Relaxed crystal structures

ZrSi (Fm-3m), no spin, relaxed in r2SCAN:
{"group": "Fm-3m", "cell": {"a": 5.403}, "sites": [["Zr", "4a", 0, 0, 0], ["Si", "4b", 0.5, 0.5, 0.5]]}

Zr2F (P42/mnm), no spin, relaxed in r2SCAN:
{"group": "P4_2/mnm", "cell": {"a": 5.582, "c": 3.365}, "sites": [["F", "2a", 0, 0, 0], ["Zr", "4f", 0.2847, 0.2847, 0]]}

Zr2O (P42/mnm), no spin, relaxed in r2SCAN:
{"group": "P4_2/mnm", "cell": {"a": 5.406, "c": 3.29}, "sites": [["O", "2a", 0, 0, 0], ["Zr", "4f", 0.2889, 0.2889, 0]]}
